Relaxed crystal structures

Hg4CdS5 (R3m), relaxed in HSE06+D3:
{"group": "R3m", "cell": {"a": 4.128, "c": 50.501}, "sites": [["Cd", "3a", 0, 0, 0], ["Hg", "3a", 0, 0, 0.2003], ["Hg", "3a", 0, 0, 0.4], ["Hg", "3a", 0, 0, 0.6005], ["Hg", "3a", 0, 0, 0.8001], ["S", "3a", 0, 0, 0.0499], ["S", "3a", 0, 0, 0.2504], ["S", "3a", 0, 0, 0.45], ["S", "3a", 0, 0, 0.6507], ["S", "3a", 0, 0, 0.8502]]}

GeSi9 (R3m), relaxed in HSE06+D3:
{"group": "R3m", "cell": {"a": 3.826, "c": 46.821}, "sites": [["Ge", "3a", 0, 0, 0], ["Si", "3a", 0, 0, 0.1998], ["Si", "3a", 0, 0, 0.4005], ["Si", "3a", 0, 0, 0.5995], ["Si", "3a", 0, 0, 0.8002], ["Si", "3a", 0, 0, 0.0508], ["Si", "3a", 0, 0, 0.2497], ["Si", "3a", 0, 0, 0.4504], ["Si", "3a", 0, 0, 0.6492], ["Si", "3a", 0, 0, 0.85]]}

GeSi4 (R3m), relaxed in HSE06+D3:
{"group": "R3m", "cell": {"a": 3.841, "c": 46.994}, "sites": [["Ge", "3a", 0, 0, 0], ["Si", "3a", 0, 0, 0.2005], ["Si", "3a", 0, 0, 0.4002], ["Si", "3a", 0, 0, 0.5998], ["Ge", "3a", 0, 0, 0.8004], ["Si", "3a", 0, 0, 0.0507], ["Si", "3a", 0, 0, 0.2502], ["Si", "3a", 0, 0, 0.4497], ["Si", "3a", 0, 0, 0.6494], ["Si", "3a", 0, 0, 0.851]]}

InAs (R3m), relaxed in HSE06+D3:
{"group": "R3m", "cell": {"a": 4.253, "c": 52.305}, "sites": [["In", "3a", 0, 0, 0], ["In", "3a", 0, 0, 0.7332], ["In", "3a", 0, 0, 0.1333], ["In", "3a", 0, 0, 0.8667], ["In", "3a", 0, 0, 0.2667], ["As", "3a", 0, 0, 0.0498], ["As", "3a", 0, 0, 0.7832], ["As", "3a", 0, 0, 0.1832], ["As", "3a", 0, 0, 0.9166], ["As", "3a", 0, 0, 0.3167]]}

GeSi9 (I-4), relaxed in HSE06+D3:
{"group": "I-4", "cell": {"a": 8.552, "c": 5.409}, "sites": [["Ge", "2a", 0, 0, 0], ["Si", "8g", 0.4001, 0.1991, 0.0001], ["Si", "2c", 0, 0.5, 0.25], ["Si", "8g", 0.2027, 0.1016, 0.2545]]}

GeSi9 (R-3m), relaxed in HSE06+D3:
{"group": "R-3m", "cell": {"a": 3.827, "c": 93.681}, "sites": [["Ge", "6c", 0, 0, 0.338], ["Si", "6c", 0, 0, 0.3634], ["Si", "6c", 0, 0, 0.0382], ["Si", "6c", 0, 0, 0.0631], ["Si", "6c", 0, 0, 0.738], ["Si", "6c", 0, 0, 0.7629], ["Si", "6c", 0, 0, 0.4378], ["Si", "6c", 0, 0, 0.4628], ["Si", "6c", 0, 0, 0.1376], ["Si", "6c", 0, 0, 0.1626]]}
